Relaxed structures from a DFT study of these cases:
- a Si vacancy near the interface of nitrided SiO2 on 4H-SiC(11-20)
- a Si vacancy with added 4 H near the interface of nitrided SiO2 on 4H-SiC(11-20)

They can include metastable forms and reference structures, such as a clean host or a free molecule. Learned potentials proposed many of the starting structures, and made any amorphous part.

A periodic cell (C68H4N12O60Si106, charge +1, net moment 1 μB), relaxed in HSE06:
250
Lattice="10.6618 0 0 0 10.0772 0 0.2082 1.0451 27.3764" pbc="T T T"
Si 2.633 0.166 0.616
C 2.723 2.126 0.585
Si 8.014 0.401 0.741
Si 0.95 2.877 0.657
Si 9.952 5.383 0.693
Si 6.198 7.812 0.728
C 6.303 9.686 0.724
Si 6.262 2.848 0.805
Si 4.59 5.279 0.8
Si 0.941 7.838 0.785
N 7.846 2.146 0.937
N 0.874 4.637 0.875
N 6.21 4.598 0.923
N 4.63 7.028 0.934
N 10.018 7.13 0.921
N 1.008 9.599 0.876
C 8.935 4.663 2.138
C 3.619 9.652 2.146
Si 0.076 0.233 2.186
Si 5.376 0.258 2.217
C 0.04 2.122 2.152
Si 3.581 2.738 2.217
Si 8.91 2.772 2.191
C 3.581 4.635 2.24
Si 1.819 5.267 2.217
Si 7.166 5.279 2.212
C 1.879 7.147 2.236
C 7.209 7.165 2.168
Si 3.649 7.746 2.224
Si 8.984 7.793 2.192
C 8.963 9.695 2.171
C 5.344 2.139 2.267
Si 2.719 0.212 3.72
Si 8.069 0.242 3.742
C 2.692 2.111 3.744
Si 0.917 2.746 3.732
Si 9.824 5.277 3.732
Si 6.302 7.792 3.74
C 6.287 9.684 3.746
C 8.063 2.144 3.767
Si 6.272 2.761 3.775
C 0.935 4.638 3.763
C 6.286 4.654 3.774
Si 4.496 5.268 3.772
C 4.522 7.169 3.783
C 9.834 7.177 3.762
Si 0.96 7.788 3.761
C 0.939 9.68 3.756
Si 0.059 0.233 5.289
Si 5.392 0.234 5.28
C 0.049 2.127 5.289
C 5.38 2.128 5.303
Si 3.6 2.745 5.282
Si 8.939 2.755 5.296
C 3.607 4.635 5.304
C 8.942 4.644 5.283
Si 1.83 5.267 5.29
Si 7.168 5.276 5.295
C 1.846 7.164 5.297
C 7.18 7.17 5.285
Si 3.622 7.791 5.297
Si 8.954 7.793 5.288
C 3.613 9.68 5.278
C 8.945 9.682 5.289
C 2.717 2.128 6.834
C 8.046 2.128 6.837
Si 0.94 2.75 6.82
Si 6.271 2.752 6.828
C 0.947 4.639 6.833
C 6.278 4.641 6.835
Si 4.503 5.272 6.828
Si 9.836 5.271 6.816
C 4.51 7.169 6.84
C 9.844 7.165 6.825
Si 0.958 7.79 6.821
Si 6.284 7.794 6.81
C 0.946 9.679 6.837
C 6.274 9.681 6.827
Si 2.72 10.313 6.816
Si 8.051 10.312 6.819
C 7.174 7.17 8.343
Si 8.953 7.786 8.344
C 5.38 2.127 8.37
C 10.711 2.124 8.365
Si 8.936 2.746 8.366
Si 3.606 2.758 8.367
C 3.617 4.647 8.372
C 8.945 4.635 8.36
Si 1.84 5.269 8.357
Si 7.174 5.275 8.352
C 1.856 7.165 8.358
Si 3.628 7.797 8.365
C 3.604 9.687 8.372
C 8.935 9.675 8.365
Si 5.384 10.307 8.355
Si 10.709 10.31 8.367
C 8.036 2.115 9.91
C 2.709 2.151 9.923
Si 0.924 2.744 9.903
Si 6.27 2.763 9.887
C 0.954 4.631 9.9
C 6.286 4.656 9.9
Si 4.513 5.284 9.893
Si 9.84 5.254 9.889
C 4.539 7.18 9.929
C 9.855 7.151 9.874
Si 0.957 7.787 9.871
Si 6.324 7.767 9.893
C 0.926 9.677 9.924
C 6.272 9.661 9.913
Si 2.693 10.334 9.894
Si 8.042 10.302 9.896
N 7.295 7.082 11.235
C 10.687 2.1 11.441
C 5.381 2.162 11.433
C 8.935 4.608 11.439
Si 1.854 5.261 11.42
Si 7.193 5.309 11.401
C 1.851 7.168 11.402
Si 8.947 7.741 11.384
Si 3.598 7.849 11.403
C 8.889 9.629 11.444
C 3.567 9.723 11.445
Si 5.333 10.341 11.383
Si 8.903 2.705 11.461
Si 3.591 2.789 11.464
C 3.66 4.701 11.455
Si 10.681 10.277 11.474
Si 9.874 5.225 12.938
C 9.864 7.107 12.91
Si 0.976 7.77 12.94
C 7.985 2.046 13.043
C 2.658 2.159 13.038
Si 0.872 2.689 13.009
Si 6.271 2.8 12.977
C 0.961 4.602 12.963
C 6.348 4.747 13.012
Si 4.57 5.355 13.001
C 4.635 7.357 13.004
C 6.154 9.548 12.956
Si 8.026 10.176 13.031
Si 2.659 10.356 12.994
C 5.786 8.179 13.087
C 0.916 9.648 13.07
N 5.223 2.166 14.239
N 2.046 7.097 14.184
N 10.547 1.932 14.301
N 3.55 4.669 14.276
N 8.958 9.443 14.342
Si 1.925 5.36 14.378
Si 8.902 7.636 14.427
Si 5.269 10.499 14.403
Si 8.983 2.707 14.532
Si 3.645 2.913 14.451
C 9.069 4.601 14.541
Si 7.397 5.492 14.457
Si 3.538 7.898 14.525
C 3.578 9.746 14.503
Si 10.548 10.255 14.564
H 3.047 10.122 15.385
O 6.323 10.107 15.543
O 1.006 5.122 15.71
O 9.76 7.049 15.716
H 8.402 2.229 15.803
O 6.504 5.158 15.766
Si 10.065 5.438 15.914
O 4.178 7.37 15.904
O 3.157 2.583 15.976
O 0.411 9.876 16.077
O 4.194 4.724 17.072
Si 6.389 10.041 17.143
Si 5.767 5.126 17.191
Si 3.367 3.375 17.4
O 9.615 5.018 17.4
Si 4.621 7.643 17.447
O 5.109 9.174 17.597
O 7.744 9.334 17.581
O 6.434 1.455 17.694
Si 0.522 9.988 17.714
O 5.825 6.623 17.782
O 0.435 1.469 18.091
O 1.942 3.598 18.09
O 6.463 4.035 18.143
O 1.935 9.432 18.263
O 4.275 2.559 18.465
O 3.408 7.365 18.46
O 10.055 9.181 18.551
Si 5.882 2.614 18.652
Si 0.981 2.669 19.013
Si 9.907 5.018 18.994
Si 8.508 9.291 19.006
O 0.456 6.043 19.329
O 10.354 3.535 19.447
Si 2.725 8.528 19.356
O 7.891 8.024 19.782
O 8.631 5.5 19.871
O 8.252 10.602 19.922
O 3.928 9.332 20.063
O 6.36 2.381 20.154
O 1.833 2.154 20.276
O 1.775 7.921 20.511
Si 0.66 6.79 20.758
Si 8.432 6.861 20.754
Si 7.21 1.246 20.939
O 9.894 7.399 21.222
O 6.131 10.206 21.417
Si 4.559 9.803 21.472
Si 2.348 1.845 21.764
O 3.739 1.051 21.851
O 1.034 5.723 21.916
O 7.46 6.616 22.007
O 8.055 1.995 22.096
O 1.173 0.984 22.48
O 4.331 8.605 22.526
O 2.648 3.176 22.635
O 9.681 4.135 22.667
O 7.001 4.231 22.944
Si 8.324 3.292 23.042
Si 0.184 5.168 23.184
Si 6.843 5.809 23.286
O 5.31 6.326 23.548
Si 4.946 7.9 23.839
O 10.194 6.381 23.997
O 6.399 8.541 24.068
Si 1.016 10.855 24.077
Si 2.32 3.399 24.204
O 1.212 4.553 24.255
O 10.131 10.734 24.447
O 1.896 9.599 24.539
O 8.57 2.783 24.563
O 7.701 6.002 24.654
O 1.647 2.068 24.821
O 7.557 10.525 25.038
O 3.6 3.745 25.11
Si 9.102 6.67 25.128
O 4.001 8.242 25.122
O 8.886 8.267 25.076
Si 8.887 1.339 25.202
Si 7.43 8.938 25.216
Si 2.845 9.181 25.774
Si 4.044 3.99 26.639
O 9.534 6.129 26.594
O 6.899 8.403 26.638
O 3.387 10.491 26.631
O 9.161 1.335 26.79
H 0.416 3.612 26.8
O 1.893 8.374 26.808
O 5.593 3.469 26.857
O 4.114 5.614 26.872
H 5.971 11.077 27.21

A periodic cell (C68H4N12O60Si106, net moment 2 μB), relaxed in HSE06:
250
Lattice="10.6618 0 0 0 10.0772 0 0.2082 1.0451 27.3764" pbc="T T T"
Si 2.637 0.162 0.619
C 2.726 2.122 0.585
Si 8.017 0.396 0.744
Si 0.953 2.872 0.66
Si 9.956 5.379 0.695
Si 6.2 7.807 0.729
C 6.306 9.681 0.722
Si 6.264 2.842 0.805
Si 4.594 5.274 0.802
Si 0.945 7.834 0.787
N 7.849 2.142 0.934
N 0.877 4.633 0.872
N 6.214 4.593 0.919
N 4.633 7.024 0.931
N 10.022 7.126 0.917
N 1.011 9.595 0.873
C 8.939 4.657 2.136
C 3.623 9.647 2.144
Si 0.08 0.228 2.188
Si 5.38 0.252 2.218
C 0.043 2.117 2.15
Si 3.584 2.733 2.22
Si 8.913 2.766 2.193
C 3.585 4.63 2.238
Si 1.822 5.262 2.219
Si 7.169 5.273 2.213
C 1.883 7.142 2.232
C 7.214 7.16 2.162
Si 3.654 7.74 2.226
Si 8.989 7.787 2.193
C 8.968 9.69 2.168
C 5.347 2.134 2.265
Si 2.723 0.206 3.724
Si 8.074 0.236 3.744
C 2.696 2.105 3.742
Si 0.921 2.74 3.736
Si 9.828 5.271 3.734
Si 6.307 7.786 3.74
C 6.292 9.678 3.742
C 8.067 2.138 3.763
Si 6.275 2.755 3.776
C 0.94 4.633 3.76
C 6.29 4.648 3.77
Si 4.501 5.263 3.775
C 4.527 7.163 3.78
C 9.84 7.172 3.757
Si 0.965 7.781 3.763
C 0.943 9.674 3.753
Si 0.065 0.226 5.293
Si 5.397 0.227 5.283
C 0.054 2.12 5.286
C 5.384 2.121 5.299
Si 3.604 2.738 5.286
Si 8.943 2.748 5.298
C 3.611 4.628 5.301
C 8.946 4.637 5.279
Si 1.835 5.26 5.293
Si 7.173 5.27 5.297
C 1.852 7.157 5.293
C 7.186 7.164 5.277
Si 3.628 7.784 5.302
Si 8.96 7.786 5.289
C 3.618 9.673 5.275
C 8.95 9.675 5.284
C 2.721 2.12 6.83
C 8.051 2.121 6.832
Si 0.945 2.743 6.824
Si 6.274 2.744 6.832
C 0.952 4.632 6.829
C 6.283 4.634 6.829
Si 4.508 5.265 6.832
Si 9.841 5.265 6.818
C 4.517 7.162 6.836
C 9.852 7.158 6.818
Si 0.966 7.782 6.826
Si 6.29 7.787 6.809
C 0.952 9.672 6.834
C 6.28 9.674 6.82
Si 2.727 10.304 6.822
Si 8.056 10.305 6.822
C 7.18 7.164 8.329
Si 8.959 7.777 8.344
C 5.385 2.115 8.365
C 10.715 2.117 8.36
Si 3.611 2.748 8.371
Si 8.939 2.739 8.369
C 3.623 4.638 8.368
C 8.949 4.628 8.355
Si 1.847 5.262 8.361
Si 7.177 5.271 8.353
C 1.869 7.157 8.354
Si 3.641 7.788 8.376
C 3.61 9.678 8.369
C 8.943 9.668 8.358
Si 5.391 10.294 8.361
Si 10.716 10.301 8.371
C 2.713 2.139 9.918
C 8.039 2.107 9.903
Si 0.931 2.735 9.904
Si 6.27 2.755 9.89
C 0.958 4.623 9.895
C 6.288 4.643 9.889
Si 9.845 5.25 9.888
Si 4.516 5.277 9.899
C 9.874 7.146 9.859
C 4.548 7.171 9.93
Si 0.972 7.78 9.875
Si 6.332 7.758 9.898
C 6.279 9.649 9.903
C 0.936 9.67 9.919
Si 2.708 10.32 9.906
Si 8.045 10.291 9.896
N 7.344 7.042 11.168
C 10.691 2.092 11.434
C 5.381 2.163 11.427
C 8.941 4.596 11.429
C 3.655 4.688 11.45
Si 1.857 5.258 11.421
Si 7.2 5.302 11.389
C 1.855 7.164 11.402
Si 8.955 7.733 11.369
Si 3.625 7.825 11.442
C 8.896 9.622 11.434
C 3.581 9.713 11.446
Si 5.365 10.331 11.404
Si 8.906 2.699 11.458
Si 3.595 2.784 11.462
Si 10.684 10.268 11.472
Si 9.872 5.222 12.93
C 9.859 7.103 12.898
Si 0.974 7.764 12.944
C 7.983 2.057 13.03
C 2.66 2.155 13.035
Si 0.875 2.684 13.005
Si 6.262 2.811 12.976
C 0.956 4.597 12.959
C 6.341 4.759 12.998
Si 4.557 5.389 12.994
C 4.589 7.346 13.044
C 6.153 9.619 12.966
Si 7.992 10.183 13.01
Si 2.673 10.347 12.999
C 5.811 8.183 13.101
C 0.918 9.645 13.065
N 2.004 7.102 14.209
N 10.541 1.93 14.294
N 5.223 2.203 14.255
N 3.537 4.68 14.271
N 8.944 9.444 14.325
Si 3.646 2.928 14.445
Si 1.913 5.37 14.377
Si 7.389 5.509 14.435
Si 8.883 7.636 14.405
Si 5.288 10.51 14.386
Si 8.976 2.708 14.516
C 9.059 4.602 14.532
Si 3.542 7.882 14.509
C 3.588 9.745 14.507
Si 10.532 10.25 14.545
H 3.052 10.126 15.385
O 6.304 10.145 15.578
O 0.99 5.108 15.71
O 9.741 7.051 15.705
H 8.397 2.231 15.789
O 6.504 5.183 15.758
Si 10.053 5.443 15.897
O 4.127 7.379 15.937
O 3.143 2.595 15.973
O 0.384 9.882 16.075
O 4.192 4.734 17.071
Si 5.764 5.141 17.175
Si 6.369 10.046 17.16
Si 3.364 3.385 17.388
O 9.608 5.032 17.396
Si 4.604 7.648 17.454
O 5.098 9.175 17.635
O 7.728 9.333 17.594
Si 0.51 9.991 17.702
O 6.438 1.446 17.753
O 5.815 6.63 17.788
O 0.439 1.472 18.096
O 1.944 3.611 18.097
O 6.459 4.046 18.133
O 1.917 9.424 18.259
O 4.27 2.576 18.466
O 3.415 7.366 18.504
O 10.046 9.198 18.563
Si 5.876 2.634 18.657
Si 0.981 2.679 19.006
Si 9.904 5.027 18.982
Si 8.497 9.306 19.008
O 0.452 6.052 19.333
O 10.354 3.546 19.445
Si 2.711 8.538 19.36
O 7.89 8.042 19.803
O 8.632 5.509 19.87
O 8.243 10.617 19.93
O 3.889 9.375 20.074
O 6.353 2.421 20.17
O 1.827 2.164 20.279
O 1.765 7.934 20.525
Si 0.657 6.795 20.759
Si 8.432 6.866 20.754
Si 7.198 1.269 20.934
O 9.891 7.397 21.237
O 6.116 10.23 21.414
Si 4.545 9.826 21.473
Si 2.339 1.859 21.765
O 3.731 1.07 21.883
O 1.034 5.727 21.92
O 7.459 6.615 22.009
O 8.048 2.002 22.103
O 1.164 0.996 22.481
O 4.332 8.616 22.521
O 2.631 3.193 22.638
O 9.677 4.141 22.674
Si 8.32 3.297 23.046
O 6.997 4.236 22.957
Si 0.182 5.176 23.186
Si 6.841 5.816 23.288
O 5.309 6.335 23.547
Si 4.945 7.91 23.832
O 10.191 6.39 23.998
O 6.4 8.548 24.063
Si 1.012 10.861 24.076
Si 2.312 3.408 24.209
O 1.204 4.562 24.265
O 10.127 10.736 24.447
O 1.895 9.607 24.538
O 8.569 2.787 24.568
O 7.698 6.011 24.658
O 1.639 2.075 24.823
O 7.554 10.53 25.038
O 3.595 3.747 25.112
Si 9.101 6.676 25.131
O 4.001 8.25 25.115
O 8.886 8.274 25.078
Si 8.885 1.342 25.204
Si 7.428 8.942 25.215
Si 2.844 9.185 25.773
Si 4.045 3.987 26.642
O 9.536 6.13 26.593
O 6.893 8.403 26.633
O 3.389 10.494 26.627
O 9.162 1.331 26.79
H 0.421 3.609 26.801
O 1.895 8.374 26.803
O 5.594 3.466 26.854
O 4.118 5.612 26.87
H 5.975 11.073 27.209

A periodic cell (C68H4N12O60Si106), relaxed in HSE06:
250
Lattice="10.6618 0 0 0 10.0772 0 0.2082 1.0451 27.3764" pbc="T T T"
Si 2.635 0.165 0.617
C 2.724 2.126 0.583
Si 8.014 0.4 0.742
Si 0.95 2.876 0.658
Si 9.953 5.382 0.695
Si 6.198 7.811 0.729
C 6.303 9.685 0.721
Si 6.262 2.847 0.805
Si 4.591 5.277 0.801
Si 0.943 7.837 0.785
N 7.847 2.146 0.933
N 0.875 4.637 0.871
N 6.211 4.597 0.919
N 4.63 7.028 0.929
N 10.019 7.13 0.916
N 1.009 9.599 0.871
C 0.04 2.121 2.149
C 8.936 4.661 2.135
C 3.62 9.651 2.142
Si 0.077 0.232 2.186
Si 5.377 0.256 2.217
Si 3.581 2.737 2.218
Si 8.91 2.77 2.192
C 3.582 4.634 2.237
Si 1.819 5.266 2.218
Si 7.166 5.277 2.213
C 1.88 7.146 2.231
C 7.21 7.164 2.163
Si 3.651 7.744 2.224
Si 8.986 7.791 2.192
C 8.964 9.694 2.167
C 5.344 2.138 2.264
Si 2.72 0.211 3.722
Si 8.07 0.241 3.744
C 2.692 2.11 3.74
Si 0.918 2.744 3.735
Si 9.824 5.276 3.734
Si 6.303 7.79 3.741
C 6.288 9.683 3.742
C 8.063 2.143 3.763
Si 6.272 2.759 3.776
C 0.936 4.637 3.76
C 6.287 4.653 3.771
Si 4.497 5.267 3.774
C 4.523 7.168 3.779
C 9.835 7.176 3.757
Si 0.961 7.786 3.762
C 0.939 9.679 3.752
Si 0.06 0.231 5.291
Si 5.393 0.232 5.283
C 0.05 2.125 5.285
C 5.38 2.127 5.299
Si 3.6 2.744 5.285
Si 8.939 2.753 5.298
C 3.608 4.634 5.301
C 8.943 4.642 5.279
Si 1.831 5.265 5.293
Si 7.169 5.275 5.297
C 1.847 7.162 5.292
C 7.181 7.169 5.279
Si 3.623 7.79 5.3
Si 8.955 7.791 5.29
C 3.614 9.679 5.274
C 8.945 9.68 5.285
C 2.717 2.127 6.829
C 8.047 2.126 6.833
Si 0.941 2.748 6.824
Si 6.271 2.75 6.831
C 0.948 4.637 6.829
C 6.279 4.64 6.831
Si 4.504 5.271 6.832
Si 9.837 5.269 6.819
C 4.511 7.168 6.834
C 9.845 7.163 6.819
Si 0.959 7.787 6.824
Si 6.284 7.793 6.811
C 0.946 9.677 6.832
C 6.274 9.68 6.821
Si 2.721 10.31 6.82
Si 8.051 10.31 6.823
C 7.175 7.169 8.334
Si 8.953 7.783 8.346
C 5.382 2.124 8.365
C 10.712 2.122 8.36
Si 8.936 2.743 8.37
Si 3.607 2.756 8.37
C 3.62 4.645 8.368
C 8.946 4.632 8.356
Si 1.842 5.267 8.361
Si 7.175 5.276 8.356
C 1.858 7.163 8.352
Si 3.631 7.795 8.373
C 3.604 9.685 8.366
C 8.935 9.673 8.36
Si 5.385 10.303 8.362
Si 10.708 10.306 8.37
C 2.711 2.149 9.918
C 8.037 2.111 9.905
Si 0.927 2.741 9.905
Si 6.268 2.762 9.891
C 0.956 4.628 9.896
C 6.288 4.653 9.895
Si 4.516 5.285 9.9
Si 9.842 5.253 9.891
C 9.857 7.149 9.865
C 4.539 7.18 9.923
Si 0.96 7.783 9.874
Si 6.323 7.766 9.896
C 0.926 9.674 9.917
C 6.27 9.659 9.907
Si 2.695 10.33 9.899
Si 8.039 10.296 9.901
N 7.307 7.07 11.205
C 10.69 2.093 11.435
C 5.384 2.166 11.425
C 8.939 4.601 11.432
Si 1.861 5.261 11.42
Si 7.196 5.309 11.404
C 1.852 7.165 11.392
Si 8.945 7.737 11.383
Si 3.617 7.844 11.434
C 8.888 9.625 11.442
C 3.561 9.724 11.435
Si 5.342 10.328 11.411
Si 8.904 2.699 11.463
Si 3.6 2.79 11.463
C 3.664 4.699 11.456
Si 10.677 10.268 11.475
Si 9.879 5.215 12.935
C 9.86 7.096 12.901
Si 0.978 7.756 12.936
C 6.148 9.552 12.942
C 7.99 2.047 13.036
C 2.661 2.15 13.032
Si 0.876 2.678 13.007
Si 6.277 2.808 12.974
C 0.967 4.592 12.957
C 6.361 4.758 13.014
Si 4.581 5.387 13.009
C 4.65 7.364 12.987
Si 7.992 10.163 13.034
Si 2.664 10.345 12.991
C 0.916 9.635 13.064
C 5.931 8.09 13.22
N 5.231 2.164 14.23
N 2.056 7.086 14.172
N 10.548 1.911 14.294
N 3.558 4.657 14.273
N 8.943 9.418 14.338
Si 3.657 2.905 14.439
Si 1.939 5.354 14.369
Si 8.87 7.595 14.421
Si 5.29 10.48 14.364
Si 8.989 2.698 14.522
C 9.085 4.581 14.541
Si 7.43 5.53 14.452
Si 3.572 7.881 14.482
C 3.59 9.735 14.492
Si 10.529 10.23 14.547
H 3.06 10.105 15.376
O 6.314 10.132 15.553
O 1.026 5.106 15.709
O 9.796 7.044 15.701
H 8.408 2.213 15.793
O 6.521 5.182 15.759
Si 10.084 5.433 15.894
O 4.161 7.369 15.903
O 3.167 2.574 15.972
O 0.395 9.871 16.074
O 4.203 4.724 17.064
Si 6.378 10.042 17.138
Si 5.776 5.135 17.17
Si 3.376 3.375 17.383
O 9.635 5.02 17.393
Si 4.614 7.643 17.431
O 5.103 9.172 17.606
O 7.733 9.331 17.585
O 6.441 1.444 17.728
Si 0.514 9.987 17.7
O 5.817 6.625 17.786
O 0.434 1.468 18.093
O 1.952 3.596 18.087
O 6.469 4.041 18.131
O 1.925 9.434 18.263
O 4.279 2.569 18.466
O 3.411 7.369 18.466
Si 5.886 2.627 18.647
O 10.052 9.188 18.557
Si 0.988 2.671 19.001
Si 9.92 5.022 18.979
Si 8.502 9.299 18.999
O 0.467 6.047 19.33
Si 2.724 8.533 19.346
O 10.368 3.543 19.449
O 7.894 8.034 19.793
O 8.645 5.505 19.864
O 8.25 10.608 19.924
O 3.914 9.353 20.062
O 6.363 2.407 20.158
O 1.835 2.155 20.273
O 1.782 7.927 20.515
Si 8.442 6.863 20.746
Si 0.668 6.794 20.753
Si 7.207 1.26 20.928
O 9.901 7.398 21.226
O 6.125 10.223 21.414
Si 4.555 9.815 21.465
Si 2.345 1.85 21.759
O 3.734 1.056 21.868
O 1.041 5.729 21.919
O 7.471 6.614 22.003
O 8.056 1.999 22.096
O 1.168 0.993 22.479
O 4.337 8.61 22.518
O 2.642 3.183 22.634
O 9.682 4.141 22.669
O 7.002 4.234 22.948
Si 8.326 3.295 23.038
Si 0.187 5.175 23.181
Si 6.848 5.814 23.28
O 5.315 6.332 23.542
Si 4.949 7.907 23.831
O 10.197 6.387 23.997
O 6.402 8.546 24.064
Si 1.016 10.859 24.074
Si 2.318 3.404 24.203
O 1.21 4.558 24.257
O 10.131 10.735 24.448
O 1.898 9.604 24.535
O 8.573 2.786 24.561
O 7.703 6.008 24.652
O 1.645 2.073 24.82
O 7.558 10.529 25.035
O 3.599 3.747 25.109
Si 9.104 6.674 25.128
O 4.002 8.247 25.113
O 8.887 8.271 25.076
Si 8.888 1.342 25.202
Si 7.431 8.941 25.215
Si 2.846 9.184 25.772
Si 4.044 3.99 26.64
O 9.536 6.131 26.592
O 6.896 8.406 26.634
O 3.388 10.494 26.626
O 9.16 1.336 26.788
H 0.419 3.613 26.799
O 1.894 8.376 26.802
O 5.593 3.47 26.853
O 4.116 5.615 26.869
H 5.972 11.076 27.208
